Relaxed structures: Fe5CoGe6

One point defect at a time was put into Fe5CoGe6: Fe vacancy (site 2 of 4); Fe-on-Ge antisite (next to 6 Fe); Ge vacancy (next to 2 Co and 4 Fe). The perfect cell has 24 atoms. Its lattice was held, and the atoms relaxed.

A neutral Fe vacancy (site 2 of 4) in Fe5CoGe6 (P2/m), 24-atom cell, spin-polarized, relaxed in PBEsol:
{"group": "C2/m", "cell": {"a": 9.902, "b": 7.877, "c": 9.746, "beta": 120.11}, "sites": [["Co", "4i", 0.2449, 0, 0.5077], ["Fe", "2a", 0, 0, 0], ["Fe", "2b", 0, 0.5, 0], ["Fe", "2d", 0, 0.5, 0.5], ["Fe", "4i", 0.0006, 0.5, 0.7509], ["Fe", "4i", 0.0059, 0, 0.7468], ["Fe", "4i", 0.2486, 0.5, 0.9941], ["Ge", "4i", 0.2433, 0, 0.7451], ["Ge", "4i", 0.248, 0, 0.2563], ["Ge", "8j", 0.0819, 0.2481, 0.9144], ["Ge", "8j", 0.0832, 0.2465, 0.4222]]}

A neutral Fe-on-Ge antisite (next to 6 Fe) in Fe5CoGe6 (P2/m), 24-atom cell, spin-polarized, relaxed in PBEsol:
24
Lattice="-4.9511 3.9385 -0.0164 4.9511 3.9385 0.0164 0.0904 3.9385 -8.4313" pbc="T T T"
Fe 0.091 3.998 -8.425
Fe 0.091 7.817 -8.425
Fe 2.569 7.828 -8.419
Fe -2.382 7.926 -8.435
Ge -1.311 5.908 -7.782
Ge -0.999 9.846 -7.799
Fe -1.111 3.934 -6.337
Ge 1.342 3.967 -6.303
Ge 1.342 7.849 -6.303
Fe -1.111 7.882 -6.337
Ge -1.182 5.908 -4.904
Ge 3.75 5.908 -4.886
Fe 0.043 3.942 -4.22
Co 2.514 3.943 -4.21
Fe 0.043 7.874 -4.22
Co 2.514 7.873 -4.21
Ge -3.676 5.908 -3.575
Ge 1.27 5.908 -3.403
Ge -1.251 3.93 -2.129
Fe 1.206 3.905 -2.09
Ge 3.701 3.947 -2.112
Fe 1.206 7.91 -2.09
Ge 1.257 1.969 -0.688
Fe 1.253 5.908 -0.704

A neutral Ge vacancy (next to 2 Co and 4 Fe) in Fe5CoGe6 (P2/m), 24-atom cell, spin-polarized, relaxed in PBEsol:
23
Lattice="-4.9511 3.9385 -0.0164 4.9511 3.9385 0.0164 0.0904 3.9385 -8.4313" pbc="T T T"
Ge -1.166 5.908 -7.717
Ge -1.129 9.846 -7.715
Fe -1.113 3.929 -6.324
Ge 1.344 3.957 -6.277
Fe -1.113 7.886 -6.324
Ge 1.344 7.859 -6.277
Ge -1.078 5.908 -4.857
Ge 3.61 5.908 -4.804
Fe 0.05 3.92 -4.212
Co -2.441 4.017 -4.219
Co -2.441 7.798 -4.219
Fe 0.05 7.895 -4.212
Ge -3.706 5.908 -3.555
Ge -1.249 3.954 -2.152
Ge -1.249 7.862 -2.152
Fe 1.21 3.931 -2.125
Fe 1.21 7.884 -2.125
Ge 1.257 5.908 -0.815
Ge 1.251 1.969 -0.704
Fe -4.942 3.938 -0.023
Fe -2.47 3.941 -0.007
Fe 0.009 3.939 -0.006
Fe 2.481 3.936 0.009
